Relaxed structures: monolayer WSi2N4 on ZrN(100)

The learned potential PET-MAD placed the sheet on the contact. DFT then relaxed the sheet and the contact's outer planes.

The sheet on a slab of the contact (N100Si30W15Zr40), relaxed in r2SCAN+rVV10:
185
Lattice="-2.8919 10.0177 0 -10.1215 -2.5044 0 0 0 30.7435" pbc="T T F"
N -7.374 -0.751 6.985
N 0 0 6.985
N -4.627 1.002 6.985
N -9.254 2.003 6.985
N -1.88 2.755 6.985
N -6.507 3.757 6.985
N -11.134 4.758 6.985
N -3.759 5.51 6.985
N -8.386 6.511 6.985
N -5.639 8.265 6.985
Zr -5.061 -1.252 7.122
Zr -9.688 -0.25 7.122
Zr -2.313 0.501 7.122
Zr -6.94 1.503 7.122
Zr -4.193 3.256 7.122
Zr -8.82 4.258 7.122
Zr -1.446 5.009 7.122
Zr -6.073 6.011 7.122
Zr -10.7 7.012 7.122
Zr -3.326 7.764 7.122
N -5.061 -1.252 9.225
N -9.688 -0.25 9.225
N -2.313 0.501 9.225
N -6.94 1.503 9.225
N -4.193 3.256 9.225
N -8.82 4.258 9.225
N -1.446 5.009 9.225
N -6.073 6.011 9.225
N -10.7 7.012 9.225
N -3.326 7.764 9.225
Zr -7.374 -0.751 9.322
Zr 0 0 9.322
Zr -4.627 1.002 9.322
Zr -9.254 2.003 9.322
Zr -1.88 2.755 9.322
Zr -6.507 3.757 9.322
Zr -11.134 4.758 9.322
Zr -3.759 5.51 9.322
Zr -8.386 6.511 9.322
Zr -5.639 8.265 9.322
Zr -5.061 -1.252 11.518
Zr -9.688 -0.25 11.518
Zr -2.313 0.501 11.518
Zr -6.94 1.503 11.518
Zr -4.193 3.256 11.518
Zr -8.82 4.258 11.518
Zr -1.446 5.009 11.518
Zr -6.073 6.011 11.518
Zr -10.7 7.012 11.518
Zr -3.326 7.764 11.518
N -7.374 -0.751 11.618
N 0 0 11.618
N -4.627 1.002 11.618
N -9.254 2.003 11.618
N -1.88 2.755 11.618
N -6.507 3.757 11.618
N -11.134 4.758 11.618
N -3.759 5.51 11.618
N -8.386 6.511 11.618
N -5.639 8.265 11.618
Zr -7.356 -0.764 13.724
Zr -9.258 2.008 13.723
Zr -1.889 2.751 13.729
Zr -11.14 4.764 13.729
Zr -3.783 5.522 13.732
Zr -8.355 6.486 13.741
Zr -5.661 8.288 13.748
Zr -2.895 10.014 13.731
N -9.691 -0.248 13.807
N -2.321 0.498 13.806
Zr -4.628 1.014 13.76
N -6.928 1.501 13.812
N -4.203 3.258 13.808
Zr -6.486 3.743 13.758
N -8.816 4.261 13.807
N -1.444 5.003 13.808
N -6.075 6.012 13.812
N -10.704 7.02 13.805
N -3.325 7.756 13.807
N -7.944 8.764 13.814
N -4.738 1.101 16.707
N -6.199 3.611 16.715
N -7.657 6.117 16.744
N -6.171 8.611 16.723
N -9.078 -1.415 16.803
N -6.213 -1.402 16.783
N -10.52 1.105 16.796
N -7.652 1.089 16.813
N -1.838 1.117 16.8
N -9.09 3.584 16.82
N -3.278 3.613 16.786
N -10.53 6.089 16.813
N -4.72 6.109 16.755
N -1.844 6.125 16.796
N -3.288 8.634 16.8
Si -10.518 -0.566 17.306
Si -7.643 -0.571 17.325
Si -4.744 -0.576 17.251
Si -9.081 1.929 17.335
Si -6.197 1.932 17.259
Si -3.291 1.942 17.279
Si -10.521 4.432 17.33
Si -7.648 4.44 17.276
Si -4.737 4.438 17.268
Si -1.843 4.452 17.298
Si -11.964 6.94 17.319
Si -9.095 6.945 17.3
Si -6.185 6.937 17.255
Si -3.289 6.96 17.293
Si -4.736 9.463 17.287
N -10.519 -0.565 19.03
N -7.641 -0.573 19.039
N -4.737 -0.565 18.984
N -9.086 1.93 19.047
N -6.182 1.941 18.991
N -3.303 1.935 19.005
N -10.528 4.436 19.045
N -7.632 4.443 19.003
N -4.748 4.439 18.996
N -1.844 4.446 19.023
N -11.969 6.944 19.039
N -9.083 6.944 19.021
N -6.189 6.945 18.986
N -3.294 6.949 19.018
N -4.746 9.45 19.012
W -9.08 0.265 20.287
W -6.184 0.268 20.257
W -3.299 0.267 20.256
W -0.407 0.267 20.274
W -10.527 2.77 20.287
W -7.63 2.772 20.264
W -4.744 2.772 20.255
W -1.853 2.771 20.267
W -11.974 5.275 20.282
W -9.077 5.275 20.273
W -6.188 5.277 20.253
W -3.299 5.276 20.262
W -10.524 7.778 20.282
W -7.632 7.782 20.253
W -4.745 7.78 20.259
N -10.532 -0.569 21.524
N -7.626 -0.566 21.524
N -4.741 -0.569 21.503
N -9.074 1.938 21.528
N -6.185 1.936 21.506
N -3.301 1.936 21.508
N -10.524 4.443 21.529
N -7.628 4.441 21.511
N -4.746 4.441 21.505
N -1.858 4.439 21.52
N -11.974 6.946 21.527
N -9.071 6.946 21.517
N -6.19 6.945 21.502
N -3.304 6.944 21.516
N -4.749 9.448 21.511
Si -4.742 -0.569 23.24
Si -6.188 1.935 23.243
Si -3.298 1.935 23.243
Si -7.633 4.44 23.247
Si -4.744 4.44 23.241
Si -6.189 6.944 23.239
Si -4.745 9.449 23.247
Si -10.528 -0.567 23.258
Si -7.632 -0.567 23.258
Si -9.079 1.938 23.261
Si -10.526 4.442 23.262
Si -1.853 4.441 23.255
Si -11.973 6.947 23.261
Si -9.078 6.945 23.253
Si -3.299 6.945 23.25
N -6.185 -1.403 23.744
N -7.631 1.103 23.749
N -4.743 1.099 23.735
N -1.854 1.101 23.743
N -6.187 3.604 23.737
N -3.3 3.604 23.74
N -7.632 6.109 23.74
N -4.746 6.108 23.736
N -1.853 6.111 23.748
N -6.19 8.612 23.735
N -3.3 8.615 23.746
N -9.08 -1.4 23.751
N -10.527 1.103 23.75
N -9.077 3.608 23.751
N -10.525 6.113 23.752

The sheet on a slab of the contact (N110Si30W15Zr50), relaxed in r2SCAN+rVV10:
205
Lattice="-2.8919 10.0177 0 -10.1215 -2.5044 0 0 0 33.0419" pbc="T T F"
N -5.061 -1.252 6.974
N -9.688 -0.25 6.974
N -2.313 0.501 6.974
N -6.94 1.503 6.974
N -4.193 3.256 6.974
N -8.82 4.258 6.974
N -1.446 5.009 6.974
N -6.073 6.011 6.974
N -10.7 7.012 6.974
N -3.326 7.764 6.974
Zr -7.374 -0.751 7.136
Zr 0 0 7.136
Zr -4.627 1.002 7.136
Zr -9.254 2.003 7.136
Zr -1.88 2.755 7.136
Zr -6.507 3.757 7.136
Zr -11.134 4.758 7.136
Zr -3.759 5.51 7.136
Zr -8.386 6.511 7.136
Zr -5.639 8.265 7.136
Zr -5.061 -1.252 9.301
N -7.374 -0.751 9.291
Zr -9.688 -0.25 9.301
N 0 0 9.291
Zr -2.313 0.501 9.301
N -4.627 1.002 9.291
Zr -6.94 1.503 9.301
N -9.254 2.003 9.291
N -1.88 2.755 9.291
Zr -4.193 3.256 9.301
N -6.507 3.757 9.291
Zr -8.82 4.258 9.301
N -11.134 4.758 9.291
Zr -1.446 5.009 9.301
N -3.759 5.51 9.291
Zr -6.073 6.011 9.301
N -8.386 6.511 9.291
Zr -10.7 7.012 9.301
Zr -3.326 7.764 9.301
N -5.639 8.265 9.291
N -5.061 -1.252 11.571
Zr -7.374 -0.751 11.566
N -9.688 -0.25 11.571
Zr 0 0 11.566
N -2.313 0.501 11.571
Zr -4.627 1.002 11.566
N -6.94 1.503 11.571
Zr -9.254 2.003 11.566
Zr -1.88 2.755 11.566
N -4.193 3.256 11.571
Zr -6.507 3.757 11.566
N -8.82 4.258 11.571
Zr -11.134 4.758 11.566
N -1.446 5.009 11.571
Zr -3.759 5.51 11.566
N -6.073 6.011 11.571
Zr -8.386 6.511 11.566
N -10.7 7.012 11.571
N -3.326 7.764 11.571
Zr -5.639 8.265 11.566
Zr -5.061 -1.252 13.844
Zr -9.688 -0.25 13.844
Zr -2.313 0.501 13.844
Zr -6.94 1.503 13.844
Zr -4.193 3.256 13.844
Zr -8.82 4.258 13.844
Zr -1.446 5.009 13.844
Zr -6.073 6.011 13.844
Zr -10.7 7.012 13.844
Zr -3.326 7.764 13.844
N -7.374 -0.751 13.853
N 0 0 13.853
N -4.627 1.002 13.853
N -9.254 2.003 13.853
N -1.88 2.755 13.853
N -6.507 3.757 13.853
N -11.134 4.758 13.853
N -3.759 5.51 13.853
N -8.386 6.511 13.853
N -5.639 8.265 13.853
Zr -7.356 -0.765 16.014
Zr -4.632 1.012 16.049
Zr -9.259 2.006 16.012
Zr -1.885 2.755 16.016
Zr -6.485 3.741 16.046
Zr -11.141 4.763 16.017
Zr -3.784 5.525 16.02
Zr -8.351 6.485 16.03
Zr -5.665 8.289 16.037
Zr -2.893 10.016 16.018
N -9.691 -0.248 16.128
N -2.321 0.5 16.127
N -6.928 1.5 16.133
N -11.564 2.499 16.129
N -4.202 3.259 16.129
N -8.817 4.26 16.128
N -6.075 6.013 16.134
N -10.706 7.019 16.127
N -3.324 7.757 16.128
N -7.946 8.764 16.136
N -4.736 1.091 19.023
N -6.197 3.602 19.031
N -6.169 8.6 19.038
N -9.076 -1.425 19.119
N -6.211 -1.413 19.1
N -10.519 1.094 19.112
N -7.651 1.079 19.128
N -1.837 1.106 19.117
N -9.089 3.573 19.135
N -3.277 3.601 19.103
N -10.528 6.078 19.129
N -7.655 6.107 19.061
N -4.719 6.097 19.072
N -1.842 6.115 19.112
N -3.287 8.623 19.117
Si -10.516 -0.576 19.617
Si -7.642 -0.582 19.638
Si -4.742 -0.586 19.56
Si -9.08 1.918 19.647
Si -6.195 1.922 19.568
Si -3.289 1.931 19.592
Si -10.52 4.421 19.642
Si -7.647 4.43 19.586
Si -4.735 4.427 19.58
Si -1.841 4.441 19.609
Si -11.963 6.929 19.63
Si -9.094 6.935 19.613
Si -6.183 6.927 19.566
Si -3.287 6.949 19.604
Si -4.734 9.451 19.599
N -10.517 -0.576 21.343
N -4.735 -0.575 21.295
N -6.18 1.93 21.302
N -3.301 1.924 21.318
N -7.63 4.433 21.315
N -4.746 4.428 21.308
N -1.842 4.435 21.335
N -9.082 6.933 21.334
N -6.186 6.935 21.299
N -3.292 6.938 21.33
N -4.744 9.44 21.324
N -7.639 -0.584 21.351
N -9.084 1.919 21.359
N -10.525 4.425 21.357
N -11.966 6.934 21.351
W -9.078 0.254 22.599
W -6.182 0.258 22.568
W -3.296 0.256 22.569
W -0.405 0.256 22.586
W -10.525 2.76 22.599
W -7.628 2.761 22.576
W -4.742 2.762 22.567
W -1.851 2.761 22.579
W -11.971 5.265 22.594
W -9.075 5.264 22.585
W -6.186 5.267 22.564
W -3.297 5.265 22.574
W -10.522 7.768 22.594
W -7.63 7.771 22.564
W -4.743 7.769 22.57
N -10.53 -0.579 23.836
N -7.623 -0.577 23.836
N -4.739 -0.579 23.815
N -9.071 1.928 23.84
N -6.182 1.926 23.818
N -3.299 1.925 23.82
N -10.521 4.432 23.84
N -7.625 4.431 23.823
N -4.744 4.43 23.817
N -1.856 4.429 23.832
N -11.972 6.935 23.839
N -9.069 6.936 23.829
N -6.188 6.935 23.814
N -3.302 6.933 23.828
N -4.747 9.438 23.823
Si -10.526 -0.578 25.57
Si -7.63 -0.578 25.569
Si -4.74 -0.58 25.552
Si -9.076 1.927 25.572
Si -6.185 1.925 25.555
Si -3.296 1.925 25.555
Si -10.523 4.432 25.573
Si -7.63 4.43 25.559
Si -4.742 4.429 25.553
Si -1.851 4.431 25.566
Si -11.97 6.936 25.572
Si -9.076 6.935 25.564
Si -6.187 6.934 25.551
Si -3.297 6.935 25.562
Si -4.742 9.439 25.558
N -4.741 1.089 26.047
N -6.185 3.594 26.049
N -4.743 6.098 26.049
N -6.188 8.602 26.047
N -9.078 -1.411 26.063
N -6.183 -1.413 26.057
N -10.525 1.093 26.062
N -7.629 1.092 26.061
N -1.852 1.09 26.055
N -9.075 3.598 26.063
N -3.298 3.594 26.052
N -10.522 6.103 26.063
N -7.629 6.099 26.052
N -1.851 6.101 26.06
N -3.297 8.604 26.058
